Relaxed structures from a DFT study of a free-standing 0.59 nm diameter [0001] nanowire of MoP (P-6m2); 6 atoms per repeat

They can include metastable forms, forms that only their symmetry keeps from distorting, and reference structures, such as a clean host or a free molecule. Many lattices were held, and may come from another functional.

A wire (3 Mo and 3 P atoms), relaxed in PBEsol:
6
Lattice="3.1801 0 0 0 14.7 0 0 -7.35 12.7306" pbc="T F F"
Mo 0.005 3.709 4.957
P 1.595 5.631 5.224
P 1.595 1.776 5.26
Mo 0.005 4.819 7.031
Mo 0.005 2.467 7.09
P 1.595 3.647 8.629

A wire (3 Mo and 3 P atoms), relaxed in r2SCAN:
6
Lattice="3.1801 0 0 0 14.7 0 0 -7.35 12.7306" pbc="T F F"
Mo 0 3.675 5.061
P 1.59 1.684 5.243
P 1.59 5.666 5.244
Mo 0 2.418 7.038
Mo 0 4.932 7.039
P 1.59 3.675 8.567
